Relaxed point defects in NaHfAlO4 (Pnma)

Each is one defect in a periodic cell, named by the atoms that it adds and removes. Nearby atoms may have rearranged, and its site needn't be the most stable one. Unless it was free, the lattice is the bulk crystal's, which may come from another functional.

One Na vacancy (Al16Hf16Na15O64, charge +1), loosely relaxed in r2SCAN:
111
Lattice="0 -6.0409 -10.2233 0 6.0409 -10.2233 10.9441 -6.0409 0" pbc="T T T"
O 9.247 -5.725 -18.939
O 10.629 -5.074 -18.811
Na 5.458 -3.041 -17.916
Al 9.797 -3.86 -17.796
Al 1.075 -1.465 -17.694
O 10.397 -7.605 -17.061
O 1.972 -0.14 -16.853
O 2.019 -2.761 -16.847
O 7.48 -6.247 -16.363
O 7.476 -2.789 -16.382
O 9.646 -4.524 -16.242
O 4.877 -1.517 -16.123
Al 6.522 -1.522 -15.534
Hf 2.991 -1.535 -15.377
Na 10.929 -6.051 -15.305
Na 0.015 -3.027 -15.33
Hf 7.933 -4.522 -15.193
Na 0.018 2.992 -15.174
Al 4.393 -4.525 -15.142
O 6.028 -4.516 -14.551
O 3.485 -3.236 -14.287
O 1.304 -1.506 -14.279
O 3.495 0.226 -14.296
O 6.767 -7.548 -13.829
O 8.935 -5.821 -13.777
O 8.917 -3.255 -13.785
O 6.753 -1.498 -13.837
O 0.574 1.483 -13.516
Al 9.869 -4.528 -12.935
Na 5.463 -6.04 -12.783
Hf 2.5 -4.537 -12.827
Na 5.491 -3.008 -12.76
Na 5.5 0.01 -12.751
Hf 2.471 1.521 -12.822
Hf 8.47 -7.567 -12.713
Hf 8.465 -1.48 -12.724
Al 1.071 -1.507 -12.574
O 10.35 -1.529 -12.13
O 10.364 -7.557 -12.015
O 2.068 -6.259 -11.769
O 4.203 -4.507 -11.724
O 2.01 -2.807 -11.74
O 2.006 -0.228 -11.721
O 4.175 1.503 -11.736
O 1.985 3.248 -11.736
O 9.571 -10.505 -11.344
O 7.413 -8.823 -11.286
O 7.471 -6.237 -11.253
O 7.481 -2.782 -11.253
O 7.468 -0.196 -11.308
O 9.677 -4.497 -11.227
O 4.861 -7.521 -11.006
O 4.915 -1.521 -10.92
Al 6.504 -7.521 -10.455
Na 0.149 -3.292 -10.359
Al 6.589 -1.465 -10.417
Hf 2.952 -7.546 -10.293
Hf 2.999 -1.515 -10.295
Hf 7.971 -4.495 -10.172
Na 10.789 -2.755 -10.213
Na 0.024 0.001 -10.223
Hf 7.972 1.554 -10.209
Al 4.436 -4.519 -10.024
Al 4.403 1.489 -10.03
O 6.055 1.486 -9.479
O 6.078 -4.476 -9.428
O 1.263 -1.646 -9.221
O 3.448 0.202 -9.177
O 3.488 2.78 -9.177
O 3.538 -5.813 -9.135
O 3.489 -3.254 -9.144
O 1.346 4.537 -9.149
O 8.667 -9.214 -8.725
O 6.681 -7.475 -8.736
O 8.994 -5.809 -8.699
O 8.944 -3.209 -8.679
O 6.931 -1.335 -8.73
O 0.594 1.523 -8.435
Al 9.897 -4.481 -7.873
Hf 2.481 1.54 -7.765
Hf 8.317 -7.429 -7.666
Na 5.479 -6.035 -7.663
Na 5.608 -2.962 -7.714
Na 5.503 0.027 -7.665
Hf 2.734 -4.578 -7.621
Al 1.073 -1.632 -7.522
Hf 8.534 -1.479 -7.52
O 10.325 -8.122 -7.139
O 1.947 -2.948 -6.672
O 1.9 -0.313 -6.653
O 4.32 -4.507 -6.584
O 4.145 1.471 -6.617
O 7.407 -6.239 -6.182
O 9.676 -4.613 -6.173
O 7.501 -2.783 -6.172
O 4.897 -1.533 -5.903
Al 6.547 -1.506 -5.308
Hf 2.997 -1.487 -5.175
Na 0.101 0.058 -5.062
Hf 7.977 -4.52 -5.046
Al 4.448 -4.517 -4.84
O 6.096 -4.5 -4.308
O 3.477 -3.227 -4.079
O 1.322 -1.508 -4.065
O 3.482 0.209 -4.089
O 8.964 -5.815 -3.656
O 8.979 -3.228 -3.652
O 0.604 1.511 -3.326
Al 9.886 -4.535 -2.789
Na 5.47 -3 -2.525
Al 1.077 -1.473 -2.347

One Na vacancy (Al16Hf16Na15O64, atomic moments summing to 0.8 μB), loosely relaxed in r2SCAN:
111
Lattice="0 -6.0409 -10.2233 0 6.0409 -10.2233 10.9441 -6.0409 0" pbc="T T T"
Al 9.875 -4.562 -18.105
Na 5.472 -3.02 -17.901
Al 1.063 -1.489 -17.664
O 10.349 -7.536 -17.121
O 1.978 -2.796 -16.828
O 2 -0.213 -16.821
O 7.457 -6.27 -16.376
O 9.641 -4.539 -16.393
O 7.465 -2.807 -16.398
O 4.885 -1.512 -16.115
Al 6.54 -1.514 -15.555
Hf 2.997 -1.503 -15.387
Hf 7.951 -4.536 -15.274
Na -0.001 0.007 -15.324
Al 4.406 -4.522 -15.142
O 6.056 -4.528 -14.573
O 3.492 -3.231 -14.284
O 1.292 -1.515 -14.278
O 3.481 0.22 -14.274
O 6.768 -7.56 -13.827
O 8.958 -5.831 -13.822
O 8.931 -3.251 -13.839
O 6.751 -1.509 -13.849
O 0.578 1.511 -13.555
Al 9.871 -4.523 -12.98
Na 5.475 -6.041 -12.78
Hf 2.501 -4.533 -12.843
Na 5.475 -3.022 -12.788
Na 5.465 -0.002 -12.777
Hf 2.471 1.528 -12.83
Hf 8.463 -7.568 -12.717
Hf 8.436 -1.51 -12.733
Al 1.07 -1.514 -12.57
O 10.338 -1.532 -12.11
O 10.361 -7.576 -12.01
O 4.192 -4.521 -11.727
O 2.002 -2.805 -11.734
O 1.983 -0.216 -11.727
O 4.169 1.515 -11.727
O 1.966 3.247 -11.721
O 9.614 -10.566 -11.309
O 7.464 -8.854 -11.277
O 7.47 -6.263 -11.274
O 9.656 -4.506 -11.271
O 7.457 -2.81 -11.279
O 7.451 -0.226 -11.28
O 4.895 -7.552 -10.988
O 4.883 -1.513 -10.996
Al 6.55 -7.559 -10.428
Al 6.535 -1.52 -10.429
Hf 2.99 -7.523 -10.303
Hf 2.99 -1.501 -10.285
Na 10.942 -6.043 -10.226
Hf 7.953 -4.539 -10.166
Na 0.148 -3.232 -10.237
Na 10.801 -2.814 -10.215
Hf 7.956 1.483 -10.148
Al 4.409 -4.52 -10.021
Al 4.396 1.519 -10.022
O 6.061 -4.528 -9.454
O 6.051 1.511 -9.463
O 3.493 -5.815 -9.17
O 3.487 -3.23 -9.171
O 1.287 -1.535 -9.18
O 3.474 0.222 -9.177
O 3.481 2.814 -9.174
O 1.329 4.527 -9.141
O 8.977 -9.288 -8.73
O 6.775 -7.556 -8.723
O 8.962 -5.825 -8.724
O 8.942 -3.236 -8.716
O 6.752 -1.519 -8.723
O 8.884 0.227 -8.684
O 0.583 1.536 -8.442
O 0.606 -4.51 -8.341
Al 9.874 -4.526 -7.88
Na 5.48 -6.038 -7.672
Hf 2.509 -4.532 -7.717
Na 5.47 -3.019 -7.662
Na 5.47 0.001 -7.669
Hf 2.481 1.528 -7.734
Hf 8.473 -7.568 -7.621
Hf 8.443 -1.508 -7.607
Al 1.073 -1.519 -7.471
O 10.366 -7.552 -6.896
O 4.194 -4.532 -6.6
O 2.013 -2.79 -6.612
O 1.985 -0.21 -6.629
O 4.176 1.519 -6.623
O 7.463 -6.261 -6.176
O 9.652 -4.526 -6.172
O 7.452 -2.81 -6.166
O 4.888 -1.513 -5.877
Al 6.538 -1.519 -5.308
Hf 2.993 -1.505 -5.177
Hf 7.947 -4.538 -5.063
Na -0.001 -3.02 -5.114
Na 0 -0.008 -5.127
Na -0.001 3.021 -5.113
Al 4.404 -4.527 -4.894
O 6.06 -4.529 -4.335
O 3.479 -3.233 -4.052
O 1.303 -1.502 -4.058
O 3.487 0.228 -4.074
O 8.945 -5.827 -3.628
O 8.966 -3.245 -3.622
O 0.595 1.495 -3.329
Al 9.881 -4.552 -2.785
Na 5.472 -3.021 -2.548
Al 1.068 -1.479 -2.346
O 2.059 -0.226 -1.544
